Relaxed point defects in TaFeAl (Cmcm)

Each is one defect in a periodic cell, named by the atoms that it adds and removes. Nearby atoms may have rearranged, and its site needn't be the most stable one. Unless it was free, the lattice is the bulk crystal's, which may come from another functional.

One Ta vacancy (Al16Fe16Ta15, net moment 0.2 μB), relaxed in r2SCAN:
47
Lattice="-2.5034 -4.2877 8.0193 2.5034 4.2877 8.0193 -5.0062 8.575 0" pbc="T T T"
Fe -2.323 2.791 2
Al -3.768 4.998 1.991
Fe -5.066 7.164 2
Ta -0.002 2.874 3.545
Ta -2.52 7.151 3.505
Fe -0.107 0.038 3.943
Fe -2.507 4.244 3.99
Ta -4.996 5.702 4.506
Ta -2.504 1.428 4.551
Al -1.265 -0.751 5.983
Fe -0.028 1.414 5.985
Al -3.775 3.545 6.029
Al 1.233 3.529 6.024
Al -1.242 3.559 6.015
Fe -2.529 5.7 6.003
Al -1.269 7.825 6.009
Al -3.75 7.854 5.995
Ta -2.511 1.452 7.515
Ta -5.022 5.74 7.536
Ta 0.015 5.728 7.503
Ta -2.494 9.996 7.523
Fe -4.953 -0.034 8.027
Fe -0.05 -0.003 8.01
Fe -2.484 4.3 8.025
Fe 2.398 4.328 8.076
Al -2.504 -1.438 8.489
Ta -0.006 2.828 8.504
Ta -5.029 2.87 8.534
Ta -2.497 7.127 8.502
Al -3.755 0.792 10.044
Al -1.257 0.766 10.043
Fe -2.485 2.887 10.009
Al -6.318 5.025 10.035
Al -3.767 5.04 10.013
Al -1.089 5.006 10.028
Fe -5.05 7.155 10.01
Al -3.739 9.284 10.009
Ta 0.017 2.835 11.534
Ta -2.491 7.128 11.538
Fe -2.505 4.298 12.004
Fe -5.003 8.558 12.027
Ta -2.499 1.416 12.52
Ta -5.006 5.723 12.514
Fe -0.025 1.409 14.035
Al -1.248 3.551 13.992
Fe -2.525 5.692 14.04
Al -3.748 7.842 14.056

One Fe vacancy (Al16Fe15Ta16, net moment 2.8 μB), relaxed in r2SCAN:
47
Lattice="-2.5034 -4.2877 8.0193 2.5034 4.2877 8.0193 -5.0062 8.575 0" pbc="T T T"
Fe -2.503 4.287 0
Al -1.259 0.713 1.896
Fe -4.987 7.155 1.92
Fe -2.479 2.871 2.003
Al -3.772 5.022 2.018
Ta 0.001 2.836 3.497
Ta -2.515 7.155 3.495
Fe -2.502 4.281 4.011
Fe -5.004 8.567 3.952
Ta -2.49 1.425 4.486
Ta -5.014 5.703 4.539
Al -1.26 -0.749 5.988
Fe 0.003 1.409 6
Al -3.773 3.531 6.015
Al -1.231 3.541 6.006
Fe -2.512 5.692 6.012
Al -3.742 7.834 5.993
Al -1.267 7.824 6.006
Al 1.242 3.562 6.115
Ta -2.496 1.424 7.524
Ta -4.952 5.752 7.518
Ta -0.049 5.752 7.51
Ta -2.5 9.945 7.547
Fe 0 0 8.019
Fe -2.503 4.287 8.019
Ta -2.506 -1.37 8.491
Ta -4.957 2.823 8.529
Ta -0.055 2.823 8.52
Ta -2.511 7.151 8.515
Al -6.248 5.013 9.923
Al -1.264 0.741 10.046
Al -3.739 0.751 10.033
Fe -2.494 2.883 10.026
Al -3.776 5.034 10.033
Al -1.233 5.044 10.024
Fe -5.01 7.166 10.038
Al -3.747 9.324 10.05
Ta 0.008 2.872 11.5
Ta -2.516 7.15 11.552
Fe -2.504 4.294 12.028
Fe -0.003 0.008 12.087
Ta -2.491 1.42 12.544
Ta -5.007 5.739 12.541
Al -1.234 3.553 14.02
Fe -2.527 5.704 14.035
Fe -0.019 1.42 14.119
Al -3.748 7.862 14.143

One Al vacancy (Al15Fe16Ta16, net moment 0.8 μB), relaxed in r2SCAN:
47
Lattice="-2.5034 -4.2877 8.0193 2.5034 4.2877 8.0193 -5.0062 8.575 0" pbc="T T T"
Al -1.199 0.746 2.005
Fe -2.472 2.868 2.005
Al -3.779 4.997 2.005
Fe -4.93 7.178 2.005
Ta -0.004 2.891 3.535
Ta -2.508 7.11 3.519
Fe -4.885 8.649 3.95
Fe -2.504 4.28 4.013
Ta -2.497 1.439 4.491
Ta -5.004 5.716 4.496
Al -1.26 -0.724 5.958
Fe 0.009 1.419 6.02
Al -3.766 3.522 6.004
Al -1.233 3.551 6.034
Fe -2.525 5.696 6.015
Al -3.741 7.833 6.016
Al -1.263 7.81 6.025
Al 1.244 3.564 6.071
Ta -2.502 1.425 7.517
Ta -5.006 5.721 7.477
Ta 0.006 5.726 7.538
Ta -2.5 10.004 7.533
Fe -0.023 -0.034 8.022
Fe -2.537 4.301 8.027
Fe -0.001 8.567 8.016
Fe -7.389 4.361 8.079
Ta -2.507 -1.397 8.494
Ta -5.011 2.822 8.51
Ta -0.009 2.861 8.529
Ta -2.529 7.131 8.522
Al -3.748 0.749 10.024
Al -1.27 0.765 10.024
Fe -2.526 2.891 10.024
Al -3.927 5.006 10.024
Al -1.253 5.042 10.024
Fe -5.113 7.103 10.024
Al -3.753 9.319 10.024
Ta -0.009 2.861 11.52
Ta -2.529 7.131 11.526
Fe -0.023 -0.034 12.026
Fe -2.537 4.301 12.021
Ta -2.502 1.425 12.531
Ta -5.006 5.721 12.571
Fe 0.009 1.419 14.028
Al -1.233 3.551 14.014
Fe -2.525 5.696 14.033
Al -3.741 7.833 14.032
